Relaxed crystal structures

ZnNi9O10 (P-1), relaxed in HSE06:
{"group": "P-1", "cell": {"a": 5.13, "b": 5.915, "c": 6.615, "alpha": 102.8, "beta": 97.42, "gamma": 106.81}, "sites": [["Zn", "1a", 0, 0, 0], ["Ni", "1c", 0, 0.5, 0], ["Ni", "2i", 0.2002, 0.4005, 0.4006], ["Ni", "2i", 0.2009, 0.8998, 0.3999], ["Ni", "2i", 0.3988, 0.3001, 0.799], ["Ni", "2i", 0.3998, 0.7995, 0.7998], ["O", "2i", 0.0995, 0.4504, 0.7003], ["O", "2i", 0.1007, 0.9493, 0.697], ["O", "2i", 0.3021, 0.3529, 0.1012], ["O", "2i", 0.3031, 0.8487, 0.1011], ["O", "2i", 0.5003, 0.7497, 0.501]]}

La2ZnNiO6 (P21/c), relaxed in HSE06:
{"group": "P2_1/n", "cell": {"a": 5.491, "b": 5.443, "c": 7.706, "beta": 89.62}, "sites": [["La", "4e", 0.5054, 0.9764, 0.2507], ["Ni", "2a", 0, 0, 0], ["Zn", "2d", 0, 0, 0.5], ["O", "4e", 0.068, 0.008, 0.2372], ["O", "4e", 0.7406, 0.2155, 0.0369], ["O", "4e", 0.2125, 0.2628, 0.9629]]}
